Crystal record: BaGa2Ge2 (P-3m1)

The starting structure is a guess, made by putting other elements into a known structure and scaling its cell.

How was it computed?
We optimised the atoms and lattice with plane-wave r2SCAN in VASP, keeping the symmetry. We then ran the hybrid HSE06 (VASP) on the result. For comparison we relaxed it with PBEsol (GPAW) and the machine-learned potential PET-OMAD-S.

Computing times, on virtual CPUs of a shared Intel Xeon server
Method | k-points | One run
r2SCAN (VASP) | 9×9×5 | not given
r2SCAN (GPAW) | 9×9×5 | 43 s on 8 CPUs
PBEsol (GPAW) | 9×9×5 | 62 s on 2 CPUs
r2SCAN+D3(BJ) (GPAW) | 9×9×5 | 2.4 min on 2 CPUs
HSE06 (VASP) | 8×8×6 | not given
PET-OMAD-S | n/a | under 1 s on 1 CPU
One run is the wall time to compute the 5-atom cell from scratch, at fixed geometry with those k-points, plus any analysis of its bands, orbitals and charges, which differs between methods. HSE06 (VASP) takes its exact exchange from every second k-point along each axis.

HSE06 tends to make a metal's bands too wide and its moments too large, so a GGA is often nearer to measurement. The density of states is a broadened average over interpolated bands, and can be 20% or more from the value at the Fermi level itself.

Where are the atoms?
The crystal is trigonal, P-3m1 (No. 164), with a = 4.299 Å, c = 7.757 Å. Its sites are Ga 2d (1/3, 2/3, 0.368); Ge 2d (2/3, 1/3, 0.286); Ba 1a (0, 0, 0).

What does the calculation predict?
Property | r2SCAN | PBEsol | PET-OMAD-S | HSE06
Formation energy (eV/atom) | −0.396 | −0.352 | −0.350 | n/a
Density of states within 0.4 eV of E_F (states/eV per atom) | 0.20 | 0.28 | n/a | 0.14

What is known of its stability?
At 0 K, PBEsol finds it unstable against strain.